Relaxed structures: Au3Ta on amorphous ZrO2

The learned potential PET-MAD made the oxide and the electrode by melting and quenching. DFT then relaxed the atoms toward forces of 0.1 eV/Å.

A periodic stack of oxide and electrode (Au53O84Ta17Zr42), relaxed in r2SCAN:
196
Lattice="10.5 0 0 0 10.5 0 0 0 27.2419" pbc="T T T"
Zr 4.208 9.616 0.034
O 5.809 0.222 0.164
Zr 4.716 6.312 0.162
O 8.64 1.11 0.28
O 6.657 5.668 0.314
Zr 3.421 2.571 0.411
Zr 1.005 6.323 0.44
Zr 9.371 9.64 1.008
Zr 10.134 2.6 1.127
O 7.936 7.986 1.148
O 3.326 0.51 1.222
O 0.56 4.489 1.262
O 0.283 8.046 1.359
O 4.641 8.108 1.393
Zr 6.813 1.384 1.475
O 0.294 0.623 1.581
O 5.218 2.899 1.595
O 8.005 3.151 1.766
O 4.811 5.669 2.13
Zr 6.765 4.745 2.175
O 2.116 6.272 2.245
O 7.77 10.183 2.22
O 2.606 2.798 2.336
Zr 1.99 0.351 2.787
O 2.6 8.911 2.8
Zr 7.273 8.318 3.017
Zr 3.848 7.261 3.139
O 10.423 2.838 3.192
O 7.662 6.197 3.227
O 5.915 1.151 3.341
Zr 1.379 4.376 3.301
Zr 0.811 7.811 3.418
Zr 4.398 2.725 3.616
O 10.488 5.873 3.73
O 9.161 8.229 3.674
O 0.568 9.851 3.921
O 6.087 4.02 4.022
O 5.513 7.959 4.08
O 3.053 1.186 4.321
O 8.663 0.925 4.364
O 3.282 4.346 4.368
O 2.366 7.114 4.659
Zr 8.969 6.388 4.972
Zr 6.695 0.839 5.168
Zr 9.648 2.568 5.165
O 0.953 3.781 5.317
O 7.53 9.308 5.264
Zr 9.641 9.839 5.341
O 8.739 4.479 5.464
O 5.04 2.222 5.58
O 10.498 7.777 5.702
O 7.004 6.343 5.894
Zr 6.633 4.186 5.967
O 5.224 10.092 5.988
O 7.644 2.399 6.104
O 10.416 1.044 6.196
Zr 5.888 8.072 6.231
O 2.254 9.731 6.206
Zr 3.574 0.695 6.302
Zr 2.649 4.202 6.358
O 4.089 7.48 6.525
Zr 2.098 7.825 6.573
O 4.787 4.564 6.977
O 2.505 2.329 7.147
O 1.771 5.774 7.319
Au 10.409 10.285 8.194
Au 8.508 8.286 8.348
Au 7.883 0.616 8.927
Au 5.263 1.551 8.869
Au 7.487 3.38 8.924
Ta 4.837 4.378 8.888
Au 5.888 9.098 8.981
Ta 2.721 2.603 9.069
Ta 2.001 5.409 9.209
Au 7.062 6.138 9.163
Au 3.302 10.171 9.175
Au 4.22 6.98 9.418
Au 1.415 8.23 9.53
Au 9.883 6.236 9.797
Au 0.888 1.064 10.406
Au 0.313 3.784 10.687
Ta 9.623 9.515 10.673
Ta 8.798 1.733 11.347
Au 5.95 2.631 11.421
Au 3.213 4.034 11.351
Ta 8.193 4.478 11.358
Au 3.421 1.198 11.54
Au 5.584 5.582 11.53
Au 6.957 10.079 11.481
Au 4.544 8.724 11.622
Au 2.44 6.77 11.699
Au 7.944 7.431 11.658
Au 0.488 8.419 12.71
Au 10.01 5.9 12.902
Au 0.324 0.57 13.105
Ta 10.142 3.217 13.384
Au 2.944 9.736 13.643
Au 5.286 1.015 13.661
Ta 7.462 3.018 13.704
Au 1.974 4.91 13.709
Ta 8.213 0.343 13.794
Au 6.819 5.718 13.947
Au 6.234 8.831 13.932
Au 2.526 2.1 14.002
Au 4.671 3.941 13.971
Au 4.002 7.064 14.028
Au 8.626 7.444 15.015
Au 1.049 7.051 15.38
Au 8.929 4.611 15.467
Au 10.327 9.546 15.508
Au 9.502 1.749 15.788
Au 6.694 1.694 16.035
Au 1.13 3.563 15.989
Au 2.25 0.214 16.127
Ta 3.318 5.317 16.185
Ta 5.934 7.267 16.188
Ta 4.102 2.409 16.417
Ta 7.619 9.61 16.364
Ta 3.333 7.987 16.521
Au 5.968 4.376 16.589
Au 4.968 10.119 16.598
Au 10.255 5.515 17.61
Au 8.456 3.114 18.146
Au 0.684 1.896 18.166
Au 7.572 5.927 18.192
Au 9.145 8.224 18.238
Au 8.924 0.406 18.427
Au 2.799 3.797 18.418
Ta 4.768 6.177 18.548
Au 2.01 6.633 18.457
Au 1.097 9.429 18.473
Au 3.305 0.942 18.695
Ta 5.98 1.901 18.724
Ta 6.328 8.639 18.779
Au 3.691 8.808 19.385
O 6.281 0.206 19.631
O 5.641 3.111 20.057
Zr 10.185 5.729 20.31
O 4.61 5.582 20.509
O 6.961 8.441 20.692
O 9.982 7.54 20.947
O 10.299 3.673 20.962
O 8.272 5.391 20.986
Zr 6.514 6.46 21.02
O 1.551 5.728 21.281
O 0.853 0.475 21.502
Zr 2.779 0.453 21.486
O 2.746 2.595 21.496
Zr 6.867 10.48 21.644
O 7.734 1.803 21.677
Zr 3.281 6.842 21.763
Zr 0.212 9.106 21.85
Zr 4.711 3.357 21.87
O 2.313 8.75 21.931
O 4.95 1.247 22.063
Zr 8.476 3.595 22.054
Zr 1.392 3.908 22.268
O 8.749 9.771 22.361
O 6.448 4.449 22.491
O 5.251 7.08 22.478
O 3.342 4.833 22.769
O 5.62 9.665 23.134
O 10.142 4.722 23.179
O 2.793 0.674 23.614
O 3.13 7.095 23.911
O 0.253 8.684 23.905
O 4.862 2.954 23.966
O 8.256 3.31 24.098
Zr 4.739 0.837 24.184
O 1.739 3.394 24.331
Zr 5.399 7.984 24.31
Zr 8.839 9.647 24.396
O 7.45 8.128 24.535
O 7.303 0.523 24.561
Zr 6.377 4.244 24.666
Zr 2.974 5.056 24.848
O 10.046 0.906 24.876
O 4.988 5.723 25.144
O 7.863 5.651 25.074
Zr 1.977 8.336 25.061
Zr 9.749 4.905 25.154
O 4.064 9.357 25.151
Zr 1.545 1.349 25.274
O 1.195 5.938 25.44
Zr 8.273 1.935 25.64
O 3.711 1.476 25.948
O 1.746 9.986 26.102
O 6.597 2.92 26.151
O 9.624 3.372 26.413
O 5.711 7.86 26.402
O 9.097 9.018 26.364
Zr 7.811 7.241 26.502
O 9.642 6.284 26.783
O 2.775 7.404 26.783
O 3.419 4.56 26.867
O 1.449 2.291 27.063

A periodic stack of oxide and electrode (Au53O84Ta17Zr42), relaxed in r2SCAN:
196
Lattice="10.5 0 0 0 10.5 0 0 0 27.5653" pbc="T T T"
O 8.011 9.86 0.22
Zr 1.8 3.318 0.27
Zr 9.031 3.314 0.698
O 2.457 1.376 0.774
O 5.147 1.582 0.95
O 0.202 4.779 1.047
O 0.134 2.285 1.346
O 2.817 6.938 1.307
O 8.028 4.953 1.418
O 0.081 7.376 1.374
O 7.717 1.995 1.603
Zr 9.011 8.788 1.564
O 5.582 5.642 1.676
Zr 2.147 8.932 1.677
O 3.165 3.821 1.803
O 0.396 9.892 1.785
Zr 3.763 1.848 2.356
O 3.621 10.179 2.373
Zr 3.756 5.727 2.636
O 7.85 7.639 2.766
Zr 0.119 5.958 2.869
Zr 10.491 1.003 3.006
O 8.703 10.286 2.954
Zr 7.079 5.449 3.123
O 1.902 1.682 3.461
O 6.381 3.584 3.596
O 2.387 8.322 3.617
O 6.143 10.123 3.576
Zr 7.327 1.373 3.706
O 1.811 5.401 3.726
O 4.773 7.245 3.719
O 9.171 2.271 3.923
O 9.116 5.159 3.918
Zr 4.287 9.325 4.146
O 4.383 1.595 4.308
O 10.348 7.489 4.283
O 4.175 4.855 4.546
Zr 7.391 8.741 4.563
O 7.118 6.475 4.962
O 0.363 0.356 5.079
O 8.095 0.013 5.321
Zr 2.278 1.389 5.38
Zr 5.311 3.256 5.42
Zr 1.533 7.964 5.469
O 2.965 9.969 5.546
O 7.108 2.303 5.62
O 0.831 3.16 5.663
Zr 2.169 4.707 5.736
O 5.638 8.593 5.663
Zr 9.161 6.275 5.795
Zr 5.108 6.577 5.763
Zr 9.212 2.805 5.979
O 3.105 6.777 6.017
O 3.338 2.97 6.226
O 0.672 6.044 6.207
O 8.573 8.203 6.285
O 5.669 4.805 6.605
Zr 9.616 10.091 6.583
O 8.811 4.561 6.707
O 0.683 8.887 6.987
O 9.537 1.434 7.365
Au 6.742 7.637 8.715
Au 2.611 4.723 8.801
Au 6.086 5.02 8.782
Au 4.087 7.246 8.855
Au 1.328 7.237 9.038
Au 3.503 2.183 9.081
Au 6.331 2.344 9.129
Au 6.516 10.213 9.385
Au 0.799 2.194 9.511
Au 3.791 9.972 9.468
Au 9.098 6.614 9.595
Au 1.083 9.942 9.784
Au 9.048 0.38 10.197
Au 0.373 4.726 10.579
Au 8.197 3.706 10.672
Au 4.792 3.844 11.1
Ta 6.452 6.197 11.134
Au 2.91 6.322 11.182
Au 7.904 8.568 11.366
Ta 2.606 1.199 11.546
Au 5.29 1.021 11.65
Au 0.408 7.479 11.7
Au 10.494 2.004 12.16
Au 4.832 8.266 12.222
Ta 8.887 5.755 12.368
Au 2.287 3.884 12.477
Au 7.815 1.683 12.593
Au 2.147 9.375 12.658
Ta 9.94 9.943 12.781
Ta 6.804 4.154 13.107
Ta 4.353 5.64 13.349
Ta 4.537 2.693 13.788
Au 7.1 9.83 13.786
Ta 6.765 7.119 13.874
Ta 2.03 1.645 14.141
Au 2.024 6.999 14.147
Au 4.3 10.346 14.086
Au 0.066 3.904 14.176
Au 9.643 7.626 14.239
Ta 9.493 1.137 14.837
Au 8.347 5.238 15.157
Au 0.826 9.568 15.321
Au 7.028 2.308 15.355
Au 2.792 4.372 15.377
Ta 4.36 7.73 15.374
Ta 5.606 4.852 15.645
Au 0.471 5.805 16.233
Au 8.599 9.306 16.172
Ta 5.966 10.258 16.354
Au 4.532 2.244 16.532
Au 1.026 1.473 16.729
Au 9.538 3.335 16.731
Au 6.647 7.372 16.665
Au 3.246 10.279 16.686
Au 2.063 7.836 17.249
Au 3.991 6.012 17.668
Au 8.451 0.992 17.752
Au 8.236 5.566 18.17
Au 9.909 7.717 18.254
Au 2.865 3.678 18.402
Au 5.92 3.939 18.445
Ta 4.498 8.719 18.598
Ta 0.391 4.834 18.799
Ta 7.309 9.082 18.771
Au 6.034 1.008 18.989
Au 0.921 9.92 18.984
Au 3.342 1.049 19.267
Ta 8.665 3.236 19.349
Au 0.66 2.128 19.421
Au 5.997 6.565 19.494
O 3.725 8.498 20.392
O 0.936 5.555 20.463
O 7.772 8.72 20.58
Zr 9.885 8.399 20.98
O 5.712 3.083 21.058
O 8.521 3.45 21.233
Zr 2.787 6.486 21.347
O 3.284 4.574 21.413
Zr 2.55 9.895 21.636
O 1.381 8.129 21.662
Zr 5.846 8.579 21.664
Zr 3.858 2.783 21.799
Zr 10.131 4.638 21.867
O 9.713 10.079 21.909
O 9.478 6.596 21.983
O 2.286 1.382 22.17
O 4.362 7.106 22.437
O 4.379 9.951 22.467
Zr 6.89 3.355 22.648
O 6.894 10.137 22.703
O 6.84 7.232 22.826
O 1.735 6.067 23.124
O 5.237 2.145 23.375
O 0.427 3.519 23.374
O 8.55 4.583 23.535
O 1.58 9.838 23.548
Zr 8.77 10.461 23.645
O 7.988 2.025 23.746
O 5.802 4.661 23.732
O 2.971 3.186 23.886
Zr 8.491 6.642 23.865
Zr 1.709 1.381 24.105
O 9.44 8.472 24.138
Zr 5.514 0.149 24.17
Zr 5.131 6.667 24.273
Zr 1.125 7.927 24.271
O 10.228 1.131 24.547
Zr 1.813 4.71 24.703
O 5.481 8.681 24.725
O 3.062 7.663 24.812
Zr 9.354 3.104 24.947
O 10.416 6.06 24.876
O 3.341 0.576 25.052
Zr 4.77 3.361 25.19
O 3.814 5.321 25.215
O 7.415 10.25 25.274
O 7.084 6.636 25.358
O 5.571 1.509 25.869
O 0.765 3.172 25.906
O 0.942 7.868 26.315
Zr 6.83 8.623 26.396
O 8.48 2.179 26.631
O 3.338 2.906 26.562
O 6.114 4.074 26.56
O 8.932 4.681 26.558
O 1.811 5.426 26.744
Zr 3.136 7.151 26.748
O 5.215 7.06 26.893
Zr 3.851 0.605 27.025
Zr 10.3 6.272 27.046
O 5.545 9.889 27.245
Zr 6.788 5.649 27.379
O 2.995 9.172 27.399
Zr 6.926 1.06 27.456
O 8.341 7.335 27.451

A periodic stack of oxide and electrode (Au53O84Ta17Zr42), relaxed in r2SCAN:
196
Lattice="10.5 0 0 0 10.5 0 0 0 27.2506" pbc="T T T"
O 2.71 2.019 0.043
Zr 3.888 3.85 0.218
O 5.563 5.094 0.217
Zr 7.549 9.321 0.175
O 9.126 3.192 0.283
Zr 7.275 1.936 0.46
O 5.21 2.191 0.596
O 1.576 8.004 0.579
O 0.669 0.62 0.929
O 9.566 8.764 0.93
O 2.671 5.336 0.954
O 5.98 10.425 1.161
O 8.419 0.467 1.334
O 7.93 5.637 1.331
O 3.173 10.152 1.273
Zr 5.927 6.631 1.532
O 0.982 3.138 1.739
O 0.096 5.667 1.766
O 4.479 7.979 1.825
O 7.228 8.193 2.128
Zr 2.371 1.456 2.175
O 7.323 2.962 2.285
O 3.651 3.398 2.372
Zr 9.392 3.732 2.387
Zr 2.393 8.451 2.401
Zr 9.894 10.321 2.513
Zr 9.055 7.022 2.555
Zr 1.998 4.709 2.941
Zr 5.359 9.641 3.038
O 4.137 0.941 3.2
Zr 5.556 2.433 3.208
O 0.104 8.297 3.225
O 1.515 10.308 3.152
O 9.784 1.86 3.307
O 5.798 5.921 3.352
O 2.331 6.684 3.467
O 8.599 5.151 3.562
O 6.502 0.704 3.864
O 3.645 9.081 3.999
O 0.283 4.179 4.126
O 2.059 2.071 4.296
O 8.929 9.986 4.255
O 8.621 7.263 4.632
O 6.198 8.756 4.783
O 2.792 4.697 4.917
O 5.491 3.208 4.988
Zr 6.261 6.718 5.077
Zr 2.529 10.499 5.064
Zr 0.116 2.219 5.15
Zr 9.359 5.322 5.404
Zr 10.197 8.64 5.403
Zr 2.571 6.712 5.549
Zr 7.408 10.218 5.539
O 0.514 0.306 5.661
O 1.809 8.638 5.7
O 0.381 6.571 5.803
O 8.973 3.309 5.926
O 4.506 6.755 5.919
Zr 3.413 3.099 6.051
O 7.356 5.361 6.145
O 3.716 1.099 6.216
O 7.094 1.367 6.611
Zr 6.892 3.329 6.619
O 1.4 2.928 6.744
O 8.704 9.134 6.657
O 4.889 3.86 7.277
Au 4.781 9.144 8.318
Au 2.017 5.839 8.484
Ta 1.556 3.161 8.64
Au 3.786 1.149 8.698
Au 2.173 8.56 8.762
Au 10.02 7.329 8.934
Au 9.397 2.104 8.99
Au 9.798 4.698 9.041
Au 9.193 9.883 8.997
Au 6.484 0.79 9.061
Ta 4.144 3.98 9.057
Au 7.312 6.162 9.155
Au 1.16 0.559 9.375
Au 6.984 3.463 9.449
Au 4.57 6.643 9.389
Au 6.848 8.715 10.052
Ta 2.895 2.045 11.08
Au 1.346 7.313 11.131
Au 1.438 4.325 11.202
Au 8.251 1.322 11.373
Au 2.739 9.858 11.44
Au 5.059 3.603 11.583
Au 8.799 7.326 11.568
Au 10.269 9.858 11.64
Ta 5.372 0.707 11.684
Au 8.755 4.22 11.664
Ta 6.473 5.946 12.032
Au 3.66 5.951 11.968
Au 4.955 8.426 12.095
Ta 7.435 9.535 12.594
Au 0.059 5.841 13.095
Ta 7.014 2.827 13.269
Au 1.379 8.689 13.628
Au 4.044 2.185 13.693
Au 9.274 0.558 13.987
Au 2.356 4.429 14
Ta 3.741 10.011 14.095
Au 9.964 3.264 14.192
Ta 5.233 4.796 14.229
Ta 8.02 5.457 14.221
Au 1.47 1.287 14.292
Au 9.211 8.052 14.4
Au 3.621 7.239 14.497
Au 6.462 7.826 14.479
Au 6.305 0.491 14.603
Ta 1.119 6.511 15.496
Au 7.399 3.153 15.95
Ta 0.529 9.678 15.964
Au 4.566 2.903 16.335
Ta 1.633 3.225 16.339
Ta 8.184 9.708 16.299
Au 9.723 4.664 16.537
Au 6.415 5.953 16.497
Au 4.859 9.144 16.495
Au 2.886 0.616 16.647
Ta 9.677 1.504 16.59
Ta 3.407 5.45 16.632
Au 9.706 7.49 17.252
Au 6.259 0.911 17.425
Au 2.339 8.218 17.525
Ta 1.165 5.612 18.208
Au 7.009 8.121 18.28
Au 0.831 0.118 18.517
Au 5.763 4.199 18.627
Au 8.112 2.638 18.736
Au 3.001 3.376 18.673
Au 4.519 6.715 18.673
Au 0.339 2.901 18.796
Au 8.254 5.549 18.762
Au 8.582 10.377 18.874
O 4.527 0.607 20.203
O 1.3 6.028 20.155
O 2.104 9.628 20.712
O 3.597 3.931 20.868
Zr 4.829 2.342 21.015
O 4.199 7.359 20.986
O 9.756 8.209 21.025
O 6.797 2.659 21.076
Zr 4.08 9.385 21.068
Zr 3.043 5.791 21.314
Zr 7.421 4.504 21.359
O 0.35 1.433 21.483
Zr 0.394 9.913 21.643
O 9.382 4.547 21.719
Zr 0.02 6.417 21.783
O 6.88 6.469 21.914
O 6.056 9.31 21.957
Zr 7.868 8.425 22.067
Zr 0.103 3.014 22.58
O 1.69 7.344 22.568
O 1.304 4.811 22.662
O 8.971 9.99 22.833
O 4.178 2.039 22.898
O 6.198 4.182 23.084
O 3.705 9.818 23.074
O 3.898 5.456 23.163
O 9.249 7.022 23.212
O 1.231 9.962 23.466
Zr 5.809 6.29 23.628
O 6.744 0.926 23.816
O 9.236 2.47 23.837
O 1.646 2.578 23.953
O 7.112 8.238 24.014
Zr 2.67 0.838 24.085
Zr 5.546 9.649 24.147
O 4.48 7.763 24.242
Zr 2.406 8.113 24.324
Zr 5.725 2.64 24.353
Zr 2.53 4.507 24.385
Zr 8.715 0.655 24.511
O 7.29 5.771 24.87
O 4.478 0.958 25.124
Zr 8.834 7.353 25.149
O 4.146 3.699 25.36
O 2.456 6.284 25.37
O 0.528 7.817 25.47
O 0.066 0.927 25.712
O 9.047 9.326 25.718
O 2.505 9.823 25.688
O 6.934 3.196 25.958
O 7.518 0.633 26.212
O 1.383 4.133 26.185
O 5.589 9.347 26.166
O 9.612 5.771 26.254
Zr 7.706 4.992 26.697
Zr 0.458 9.534 26.683
O 7.423 7.374 26.798
Zr 0.579 2.437 26.996
Zr 1.056 6.156 27.025
Zr 4.387 0.239 27.092

A periodic stack of oxide and electrode (Au53O84Ta17Zr42), relaxed in r2SCAN:
196
Lattice="10.5 0 0 0 10.5 0 0 0 27.1437" pbc="T T T"
O 6.355 3.584 0.049
Zr 7.959 5.042 0.141
O 8.82 2.822 0.246
Zr 6.977 1.553 0.299
Zr 4.451 6.2 0.328
O 8.393 10.331 0.316
Zr 4.268 9.688 0.513
O 0.16 1.136 1.089
O 8.592 7.017 1.178
O 0.556 3.701 1.349
O 3.799 7.858 1.417
O 0.219 8.883 1.389
O 5.314 0.93 1.507
O 2.874 0.22 1.573
O 6.081 8.836 1.837
O 0.695 6.396 1.923
O 3.167 3.58 1.992
O 8.181 4.39 2.112
O 5.542 5.867 2.071
O 7.695 1.537 2.298
Zr 9.445 2.633 2.265
Zr 1.088 10.439 2.572
Zr 3.905 1.909 2.735
Zr 1.681 4.72 2.765
Zr 9.68 7.507 2.956
Zr 6.881 10.312 3.116
Zr 4.862 7.555 3.214
O 8.605 9.273 3.279
Zr 6.752 4.83 3.438
O 10.22 1.162 3.662
O 5.37 3.291 3.683
O 3.097 6.19 3.651
O 2.309 1.206 3.83
O 10.465 3.747 3.764
O 0.573 8.981 4.045
O 8.16 6.349 4.087
O 5.163 0.738 4.166
O 3.526 8.721 4.231
O 0.285 6.36 4.521
O 6.115 8.725 4.491
O 2.467 3.748 4.62
O 5.593 6.116 4.773
O 7.702 0.681 4.944
O 7.791 3.677 4.86
Zr 1.973 7.569 4.988
Zr 0.937 2.302 5.081
Zr 9.434 10.183 5.192
Zr 9.504 4.887 5.341
Zr 6.227 2.238 5.353
Zr 3.905 4.906 5.413
Zr 4.719 9.822 5.752
Zr 7.15 7.302 5.918
O 8.776 8.42 5.932
O 0.319 0.758 6.149
O 5.105 3.587 6.287
O 0.117 3.683 6.347
O 2.725 6.247 6.263
O 5.479 0.871 6.707
O 8.283 5.702 6.842
O 5.78 8.505 7.013
Au 2.292 9.457 7.074
Au 10.263 8.353 7.844
Au 8.285 0.365 8.291
Au 5.059 5.263 8.549
Au 2.394 4.558 8.635
Au 3.056 7.314 8.605
Au 4.727 1.764 8.697
Ta 7.76 5.765 8.7
Ta 5.916 7.796 8.799
Au 9.249 2.952 9.106
Au 2.681 0.16 9.561
Au 10.388 5.512 9.684
Ta 10.479 0.079 9.792
Au 6.687 3.421 9.909
Au 8.354 8.321 9.936
Au 1.23 2.676 10.211
Ta 0.936 8.087 10.212
Au 6.132 10.302 10.198
Ta 3.907 3.395 10.53
Au 4.178 8.489 10.858
Au 2.906 5.935 11.234
Au 6.194 5.887 11.168
Au 8.231 1.257 11.255
Ta 9.043 6.421 11.917
Ta 9.786 9.429 12.084
Au 5.701 2.08 12.241
Ta 6.746 8.431 12.2
Au 2.047 9.841 12.208
Au 0.104 1.588 12.623
Au 2.887 1.998 12.626
Au 8.026 3.851 12.58
Au 0.597 4.405 12.596
Au 1.047 7.197 12.947
Au 4.361 4.376 13.169
Au 4.717 10.129 13.221
Au 4.319 7.243 13.41
Ta 6.822 6.059 13.839
Au 7.813 10.489 13.751
Ta 8.934 7.863 14.177
Ta 9.418 5.057 14.7
Au 0.848 9.425 14.654
Au 8.977 2.229 14.983
Au 2.286 5.596 14.961
Au 3.075 0.711 15.234
Au 5.922 1.325 15.213
Au 1.08 3.089 15.191
Ta 6.094 8.681 15.233
Au 6.797 3.959 15.528
Au 3.944 3.393 15.728
Au 3.325 8.367 15.833
Ta 4.864 6.047 16.011
Au 0.19 7.032 16.155
Au 8.905 9.649 16.189
Ta 7.575 6.862 16.541
Au 0.712 0.752 16.661
Au 8.873 3.788 17.523
Au 5.437 10.259 17.558
Au 6.272 2.329 17.869
Au 3.281 2.15 18.153
Au 3.484 4.947 18.228
Au 0.741 4.957 18.236
Au 6.285 5.083 18.235
Ta 4.918 7.644 18.224
Au 2.824 9.925 18.226
Au 2.047 7.37 18.363
Au 8.755 1.134 18.469
Au 7.63 8.988 18.537
Ta 0.043 9.433 18.525
Ta 0.654 2.428 18.701
Au 9.538 6.981 18.791
O 5.049 7.118 20.186
O 0.486 9.809 20.329
O 0.692 2.346 20.562
O 7.711 5.507 20.592
Zr 7.063 7.322 20.822
O 7.026 1.969 20.881
Zr 7.628 0.107 21.098
O 2.975 0.801 21.143
O 5.821 9.681 21.139
Zr 0.857 7.795 21.197
O 0.305 5.961 21.417
Zr 7.188 3.797 21.524
O 5.158 4.151 21.47
O 2.704 4.459 21.565
O 2.842 7.975 21.624
Zr 4.12 6.026 21.7
O 8.277 8.631 21.765
Zr 0.699 4.08 21.874
Zr 4.033 9.764 21.929
Zr 3.749 2.66 22.02
Zr 0.978 0.496 22.062
O 9.47 0.889 22.169
O 9.143 3.806 22.566
O 6.003 6.553 22.596
O 0.283 8.913 22.76
O 1.789 2.227 22.967
O 4.549 1.005 23.191
O 7.321 0.072 23.265
O 6.819 3.036 23.383
O 2.306 10.188 23.509
O 3.634 6.474 23.655
O 8.962 6.862 23.748
O 4.723 8.861 23.733
Zr 8.879 8.873 23.749
Zr 8.601 1.81 23.846
O 0.936 4.709 23.772
O 3.911 3.446 23.906
Zr 9.442 5.102 24.358
Zr 5.644 7.041 24.597
Zr 5.769 0.04 24.693
Zr 2.692 8.525 24.748
O 9.514 0.057 24.798
Zr 2.892 1.57 24.852
O 7.05 8.545 24.948
O 9.79 2.941 24.968
Zr 2.59 5.142 24.982
Zr 5.81 3.469 25.11
O 1.438 6.883 25.072
O 7.551 4.818 25.197
O 7.213 1.593 25.388
O 4.73 5.228 25.577
O 4.801 1.824 25.746
O 3.639 10.23 25.709
O 1.185 1.058 25.89
O 2.195 3.336 25.862
O 4.262 7.783 26.034
O 9.472 8.259 26.131
O 9.904 5.351 26.415
O 1.564 8.896 26.442
Zr 0.396 2.792 26.677
O 6.497 6.661 26.75
O 6.058 10.05 26.68
Zr 10.366 10.131 26.675
O 2.505 5.79 27.059
Zr 0.611 7.092 27.093
Zr 7.604 8.478 27.109
